Relaxed structures: Pnma Ca3AsN(110) on P-3m1 La2O3(0001)

1 cell of Ca3AsN(110) on 6 of La2O3(0001), with [001] along [1-100]; the film is strained by +1.5% and +1.4% in the plane and −0.6% along its normal. The learned potential PET-MAD placed the film on the substrate, for up to three pairs of terminations. DFT then relaxed up to 6 Å on each side of the interface, with the rest of the substrate held and the rest of the film rigid, and the same atoms of each slab alone.

The interface (18 As, 54 Ca, 36 La, 18 N and 54 O atoms), relaxed in r2SCAN+rVV10:
180
Lattice="0 6.7967 0 -11.7723 0 0 0 0 56" pbc="T T F"
O -7.849 2.262 6.651
O -3.925 2.262 6.651
O -0.001 2.262 6.651
O -9.812 5.66 6.651
O -5.888 5.66 6.651
O -1.963 5.66 6.651
La -9.813 1.127 7.279
La -5.889 1.127 7.279
La -1.965 1.127 7.279
La -7.851 4.525 7.279
La -3.927 4.525 7.279
La -0.003 4.525 7.279
O -11.77 0.007 8.814
O -7.846 0.007 8.814
O -3.922 0.007 8.814
O -9.808 3.405 8.814
O -5.883 3.405 8.814
O -1.959 3.405 8.814
La -7.851 2.263 10.308
La -3.927 2.263 10.308
La -0.003 2.263 10.308
La -9.813 5.662 10.308
La -5.889 5.662 10.308
La -1.965 5.662 10.308
O -9.808 1.134 10.981
O -5.884 1.134 10.981
O -1.96 1.134 10.981
O -11.77 4.532 10.981
O -7.846 4.532 10.981
O -3.922 4.532 10.981
O -7.848 2.266 12.747
O -3.924 2.266 12.747
O 0 2.266 12.747
O -9.81 5.664 12.747
O -5.886 5.664 12.747
O -1.962 5.664 12.747
La -9.81 1.133 13.405
La -5.886 1.133 13.405
La -1.962 1.133 13.405
La -7.848 4.531 13.405
La -3.924 4.531 13.405
La 0 4.531 13.405
O -7.848 0 14.896
O -3.924 0 14.896
O 0 0 14.896
O -9.81 3.398 14.896
O -5.886 3.398 14.896
O -1.962 3.398 14.896
La -7.848 2.266 16.387
La -3.924 2.266 16.387
La 0 2.266 16.387
La -9.81 5.664 16.387
La -5.886 5.664 16.387
La -1.962 5.664 16.387
O -9.81 1.133 17.045
O -5.886 1.133 17.045
O -1.962 1.133 17.045
O -7.848 4.531 17.045
O -3.924 4.531 17.045
O 0 4.531 17.045
O -3.854 2.247 18.801
O -0.049 2.246 18.843
O -7.866 2.329 18.79
O -9.804 5.646 18.917
O -5.886 5.646 18.851
O -1.972 5.67 18.877
La -1.97 1.116 19.471
La -9.778 1.158 19.483
La -5.897 1.162 19.498
La -7.809 4.537 19.523
La -3.958 4.499 19.527
La -0.013 4.513 19.529
O -5.63 3.165 20.877
O -7.839 0.513 21.041
O -10.042 3.197 21.03
O -1.99 3.413 21.092
O -11.718 6.74 21.139
O -4.155 0.032 21.191
O -7.754 4.715 21.956
La -0.009 2.123 22.424
La -3.923 2.291 22.439
La -7.892 2.4 22.43
La -9.828 5.655 22.541
La -1.998 5.571 22.772
La -5.906 5.901 22.751
O -1.982 1.044 23.181
O -0.016 4.378 23.297
O -4.071 4.539 23.278
O -9.798 1.109 23.42
O -5.911 1.485 23.469
As -8.392 4.588 25.168
Ca -5.924 2.852 25.468
Ca -11.293 3.755 25.473
Ca -8.922 0.901 25.591
N -6.901 1.342 26.757
N -0.711 4.936 26.799
Ca -1.755 0.042 27.279
Ca -7.165 5.981 27.616
As -10.797 1.612 27.877
As -4.673 4.515 28.037
Ca -8.044 2.85 28.093
Ca -1.82 3.447 28.124
Ca -10.695 5.283 28.179
Ca -4.959 1.509 28.252
N -2.733 1.337 29.117
N -8.59 4.875 29.27
Ca -3.523 6.2 30.325
Ca -0.663 1.2 30.489
Ca -6.57 4.579 30.63
Ca -9.12 6.791 30.581
As -6.584 1.501 30.723
Ca -9.802 3.409 30.782
As -0.767 4.761 30.759
Ca -3.613 2.91 30.863
N -10.498 1.41 31.964
N -4.609 4.811 31.965
Ca -5.61 6.708 33.068
Ca -8.546 1.658 33.345
As -8.476 4.815 33.256
Ca -2.624 5.053 33.298
Ca -11.206 6.3 33.258
As -2.694 1.408 33.386
Ca -11.741 2.899 33.39
Ca -5.565 3.308 33.578
N -6.566 1.412 34.682
N -0.677 4.809 34.682
Ca -7.562 6.309 35.786
Ca -4.579 1.167 36.015
As -10.437 1.416 35.975
Ca -1.386 6.716 35.976
Ca -1.919 3.316 36.104
Ca -10.497 4.57 36.063
As -4.646 4.805 36.104
Ca -7.518 2.91 36.298
N -2.631 1.41 37.399
N -8.514 4.811 37.4
Ca -9.515 6.708 38.503
As -0.609 4.815 38.691
Ca -6.529 5.053 38.733
Ca -3.339 6.3 38.692
As -6.599 1.408 38.82
Ca -0.678 1.658 38.779
Ca -3.874 2.899 38.825
Ca -9.47 3.308 39.013
N -10.471 1.412 40.117
N -4.582 4.809 40.117
Ca -11.467 6.309 41.221
As -2.57 1.416 41.409
Ca -5.291 6.716 41.411
Ca -8.484 1.167 41.45
Ca -5.824 3.316 41.539
Ca -2.63 4.57 41.498
As -8.552 4.805 41.539
Ca -11.423 2.91 41.733
N -6.536 1.41 42.834
N -0.647 4.811 42.834
Ca -1.648 6.708 43.938
As -4.514 4.815 44.126
Ca -7.244 6.3 44.127
As -10.492 1.402 44.174
Ca -7.852 2.901 44.204
Ca -10.46 5.074 44.155
Ca -4.609 1.688 44.319
Ca -1.687 3.37 44.457
N -8.507 4.766 45.464
N -2.576 1.493 45.659
Ca -3.58 6.267 46.648
Ca -0.444 1.243 46.697
Ca -9.025 6.731 46.738
As -0.668 4.998 46.758
As -6.365 1.309 46.918
Ca -6.549 4.354 46.856
Ca -9.886 3.462 46.987
Ca -3.547 3.002 47.404
N -4.63 4.836 48.027
N -10.315 1.305 48.179
Ca -11.053 6.222 49.193
Ca -8.496 1.884 49.338
As -8.473 4.933 49.295
Ca -5.746 6.005 49.377

The strained slab of Pnma Ca3AsN(110) alone (18 As, 54 Ca and 18 N atoms), relaxed in r2SCAN+rVV10:
90
Lattice="0 6.7967 0 -11.7723 0 0 0 0 38.4" pbc="T T F"
Ca -11.256 3.589 7.239
Ca -8.539 0.971 7.25
As -8.555 4.707 7.266
Ca -5.987 3.433 7.395
N -6.705 1.542 8.405
N -0.619 4.783 8.559
Ca -1.746 6.613 9.17
As -10.658 1.531 9.642
Ca -7.126 6.177 9.591
Ca -10.479 5.299 9.728
As -4.569 4.635 9.8
Ca -4.802 1.602 9.894
Ca -8.003 2.911 9.854
Ca -1.639 3.353 9.971
N -2.66 1.332 10.902
N -8.521 4.869 11.101
Ca -3.556 6.244 12.131
Ca -0.621 1.115 12.277
As -6.501 1.418 12.39
Ca -6.553 4.54 12.438
Ca -9.126 6.764 12.374
Ca -9.821 3.408 12.518
As -0.744 4.781 12.536
Ca -3.582 2.898 12.641
N -10.468 1.398 13.742
N -4.578 4.799 13.743
Ca -5.579 6.697 14.846
As -8.446 4.803 15.034
Ca -11.175 6.288 15.036
Ca -8.515 1.647 15.123
Ca -2.594 5.041 15.076
As -2.663 1.396 15.164
Ca -11.711 2.887 15.168
Ca -5.534 3.296 15.356
N -6.535 1.4 16.46
N -0.646 4.798 16.46
Ca -7.531 6.297 17.564
Ca -4.548 1.155 17.794
As -10.406 1.404 17.753
Ca -10.466 4.558 17.841
Ca -1.355 6.705 17.754
Ca -1.888 3.304 17.882
As -4.616 4.793 17.882
Ca -7.487 2.898 18.076
N -2.6 1.398 19.177
N -8.483 4.799 19.178
Ca -9.484 6.697 20.281
As -0.579 4.803 20.469
Ca -6.499 5.041 20.511
Ca -3.308 6.288 20.47
As -6.568 1.396 20.598
Ca -0.647 1.647 20.558
Ca -3.843 2.887 20.603
Ca -9.439 3.296 20.791
N -10.441 1.4 21.895
N -4.551 4.798 21.895
Ca -11.436 6.297 22.999
Ca -8.454 1.155 23.228
As -2.539 1.404 23.187
Ca -5.26 6.705 23.189
Ca -5.793 3.304 23.317
Ca -2.599 4.558 23.276
As -8.521 4.793 23.317
Ca -11.392 2.898 23.511
N -6.506 1.398 24.612
N -0.616 4.799 24.612
Ca -1.617 6.697 25.716
As -4.484 4.803 25.904
Ca -10.43 5.062 25.933
Ca -7.213 6.288 25.905
As -10.462 1.39 25.952
Ca -7.821 2.889 25.982
Ca -4.578 1.676 26.097
Ca -1.656 3.359 26.235
N -8.476 4.754 27.242
N -2.546 1.481 27.437
Ca -3.549 6.255 28.426
Ca -0.413 1.231 28.476
As -0.637 4.986 28.536
Ca -8.994 6.72 28.516
Ca -6.519 4.343 28.634
As -6.335 1.297 28.696
Ca -9.855 3.45 28.765
Ca -3.516 2.99 29.182
N -4.599 4.824 29.805
N -10.284 1.294 29.957
Ca -11.022 6.21 30.971
Ca -8.465 1.872 31.116
As -8.442 4.921 31.073
Ca -5.715 5.993 31.155

The strained slab of Pnma Ca3AsN(110) alone (18 As, 54 Ca and 18 N atoms), relaxed in r2SCAN+rVV10:
90
Lattice="0 6.7967 0 -11.7723 0 0 0 0 38.4" pbc="T T F"
As -6.891 0.078 7.206
Ca -9.586 1.151 7.159
Ca -6.873 3.837 7.262
Ca -4.178 5.819 7.403
N -4.907 3.872 8.317
N -10.721 0.014 8.539
Ca -11.562 4.827 9.175
Ca -6.005 1.699 9.559
Ca -3.071 3.197 9.675
As -8.802 3.32 9.683
Ca -8.763 6.462 9.733
As -3.057 0.18 9.859
Ca -0.071 1.336 9.961
Ca -5.677 5.174 10.039
N -0.964 3.467 10.834
N -6.859 0.066 11.125
Ca -1.94 5.376 12.087
Ca -10.743 3.695 12.282
Ca -8.072 1.658 12.367
As -4.856 3.448 12.389
As -10.804 0.061 12.52
Ca -4.899 0.396 12.46
Ca -7.586 5.085 12.526
Ca -1.936 1.975 12.64
N -2.932 0.074 13.742
N -8.822 3.475 13.741
Ca -3.933 4.973 14.845
As -6.8 0.07 15.033
Ca -9.529 5.382 15.034
Ca -6.868 3.227 15.121
Ca -0.947 6.628 15.075
Ca -10.064 1.986 15.167
As -1.017 3.477 15.162
Ca -3.888 1.577 15.355
N -10.772 0.075 16.459
N -4.889 3.473 16.459
Ca -5.885 5.373 17.563
Ca -8.82 0.315 17.84
As -8.76 3.469 17.751
Ca -2.902 3.718 17.792
Ca -11.481 4.965 17.753
As -2.969 0.08 17.881
Ca -0.242 1.569 17.881
Ca -5.841 1.975 18.075
N -6.837 0.074 19.176
N -0.954 3.475 19.176
Ca -7.838 4.973 20.28
As -10.705 0.07 20.468
Ca -1.662 5.382 20.469
Ca -4.852 6.628 20.509
Ca -2.197 1.986 20.601
Ca -10.774 3.227 20.556
As -4.922 3.477 20.597
Ca -7.793 1.577 20.79
N -2.905 0.075 21.893
N -8.794 3.473 21.894
Ca -9.79 5.373 22.997
As -0.893 3.469 23.186
Ca -6.807 3.718 23.227
Ca -3.614 4.965 23.188
As -6.875 0.08 23.316
Ca -0.953 0.315 23.274
Ca -4.147 1.569 23.316
Ca -9.746 1.975 23.509
N -10.742 0.074 24.611
N -4.859 3.475 24.61
Ca -11.743 4.973 25.715
As -2.837 0.07 25.903
Ca -6.101 1.946 25.884
As -8.848 3.491 25.947
Ca -5.567 5.382 25.904
Ca -8.773 6.552 25.884
Ca -2.936 3.28 26.105
Ca -11.744 1.576 26.286
N -6.808 0.085 27.176
N -0.94 3.471 27.516
Ca -8.014 1.729 28.307
Ca -1.78 5.624 28.449
As -10.601 6.736 28.471
Ca -4.906 0.439 28.607
As -4.903 3.603 28.615
Ca -10.611 3.733 28.714
Ca -7.649 5.203 28.729
Ca -2.161 2.144 29.201
N -2.94 0.155 29.822
N -8.775 3.043 30.03
Ca -9.501 1.099 30.954
As -6.784 0.038 31.094
Ca -6.821 3.117 31.07
Ca -4.058 5.866 31.247
